Relaxed crystal structures

Hg3Re2O8 (P-1), relaxed in r2SCAN+rVV10:
{"group": "P-1", "cell": {"a": 5.219, "b": 6.828, "c": 7.724, "alpha": 68.83, "beta": 105.63, "gamma": 78.08}, "sites": [["Hg", "1a", 0, 0, 0], ["Hg", "2i", 0.8303, 0.8075, 0.2808], ["Re", "2i", 0.5682, 0.6738, 0.6993], ["O", "2i", 0.6906, 0.6209, 0.5238], ["O", "2i", 0.7263, 0.4359, 0.9226], ["O", "2i", 0.6486, 0.8951, 0.7306], ["O", "2i", 0.2072, 0.7376, 0.6225]]}

Hg3Re2O8 (P-1), relaxed in r2SCAN+rVV10:
{"group": "P-1", "cell": {"a": 5.259, "b": 5.593, "c": 8.118, "alpha": 101.99, "beta": 91.38, "gamma": 84.49}, "sites": [["Hg", "1a", 0, 0, 0], ["Hg", "2i", 0.3637, 0.2517, 0.1405], ["Re", "2i", 0.8315, 0.7191, 0.3436], ["O", "2i", 0.6987, 0.4708, 0.2122], ["O", "2i", 0.8192, 0.7048, 0.5528], ["O", "2i", 0.1435, 0.7181, 0.2817], ["O", "2i", 0.6711, 0.9915, 0.3175]]}

Hg3Re2O8 (C2/m), no spin, relaxed in r2SCAN+rVV10:
{"group": "C2/m", "cell": {"a": 11.46, "b": 6.454, "c": 7.768, "beta": 122.09}, "sites": [["Hg", "2a", 0, 0, 0], ["Hg", "4i", 0.2049, 0, 0.9467], ["Re", "4i", 0.3972, 0, 0.6574], ["O", "4i", 0.3508, 0, 0.8406], ["O", "4i", 0.2544, 0, 0.4149], ["O", "8j", 0.4961, 0.2147, 0.6914]]}

HgBO2 (P-1), relaxed in r2SCAN+rVV10:
{"group": "P-1", "cell": {"a": 7.535, "b": 4.346, "c": 9.133, "alpha": 108.47, "beta": 55.63, "gamma": 104.66}, "sites": [["Hg", "2i", 0.362, 0.894, 0.7181], ["Hg", "2i", 0.6569, 0.325, 0.0462], ["B", "2i", 0.1126, 0.193, 0.6269], ["B", "2i", 0.9038, 0.665, 0.7221], ["O", "2i", 0.9321, 0.9727, 0.6913], ["O", "2i", 0.0836, 0.4922, 0.6208], ["O", "2i", 0.3107, 0.1528, 0.5807], ["O", "2i", 0.7086, 0.5684, 0.8541]]}

Hg3Re2O8 (P-1), no spin, relaxed in r2SCAN+rVV10:
{"group": "P-1", "cell": {"a": 6.031, "b": 7.108, "c": 7.216, "alpha": 61.89, "beta": 62.81, "gamma": 55.69}, "sites": [["Hg", "1a", 0, 0, 0], ["Hg", "2i", 0.1966, 0.1563, 0.1245], ["Re", "2i", 0.3669, 0.4061, 0.3818], ["O", "2i", 0.3592, 0.3382, 0.1809], ["O", "2i", 0.4389, 0.1654, 0.6083], ["O", "2i", 0.6449, 0.4718, 0.2644], ["O", "2i", 0.076, 0.6662, 0.4351]]}

Hg3Re2O8 (P-1), no spin, relaxed in r2SCAN+rVV10:
{"group": "P-1", "cell": {"a": 7.703, "b": 7.869, "c": 5.72, "alpha": 73, "beta": 73.55, "gamma": 45.04}, "sites": [["Hg", "1a", 0, 0, 0], ["Hg", "2i", 0.1863, 0.1309, 0.1196], ["Re", "2i", 0.3369, 0.3975, 0.3826], ["O", "2i", 0.2972, 0.3245, 0.1533], ["O", "2i", 0.417, 0.1881, 0.6444], ["O", "2i", 0.5669, 0.4002, 0.2703], ["O", "2i", 0.0616, 0.6824, 0.4513]]}

Hg3Tc2O8 (P-1), relaxed in r2SCAN+rVV10:
{"group": "P-1", "cell": {"a": 7.743, "b": 7.856, "c": 5.68, "alpha": 73.41, "beta": 74.21, "gamma": 44.01}, "sites": [["Hg", "1a", 0, 0, 0], ["Hg", "2i", 0.1863, 0.132, 0.1181], ["Tc", "2i", 0.3347, 0.3987, 0.3844], ["O", "2i", 0.2873, 0.3328, 0.1544], ["O", "2i", 0.4076, 0.1923, 0.6471], ["O", "2i", 0.5716, 0.3852, 0.2769], ["O", "2i", 0.0637, 0.6918, 0.4478]]}

Hg2ReO4(OH) (P-1), relaxed in r2SCAN+rVV10:
{"group": "P-1", "cell": {"a": 5.272, "b": 5.912, "c": 11.84, "alpha": 64.99, "beta": 63.9, "gamma": 88.5}, "sites": [["Hg", "2i", 0.011, 0.1529, 0.0473], ["Hg", "2i", 0.6934, 0.1411, 0.3752], ["Re", "2i", 0.2885, 0.6554, 0.2913], ["O", "2i", 0.9594, 0.3871, 0.1503], ["O", "2i", 0.4197, 0.6507, 0.1291], ["O", "2i", 0.1583, 0.9332, 0.2758], ["O", "2i", 0.5701, 0.6537, 0.3285], ["O", "2i", 0.0264, 0.3827, 0.4161], ["H", "2i", 0.1471, 0.4408, 0.1386]]}

Hg2ReO4(OH) (P-1), relaxed in r2SCAN:
{"group": "P-1", "cell": {"a": 5.509, "b": 5.936, "c": 12.087, "alpha": 65.35, "beta": 62.36, "gamma": 88.71}, "sites": [["Hg", "2i", 0.0123, 0.1504, 0.0479], ["Hg", "2i", 0.6931, 0.1422, 0.3752], ["Re", "2i", 0.2805, 0.6546, 0.2871], ["O", "2i", 0.961, 0.3834, 0.1505], ["O", "2i", 0.4174, 0.6482, 0.1265], ["O", "2i", 0.1477, 0.9263, 0.2728], ["O", "2i", 0.5484, 0.6605, 0.3228], ["O", "2i", 0.0231, 0.3818, 0.4131], ["H", "2i", 0.1431, 0.4385, 0.1366]]}
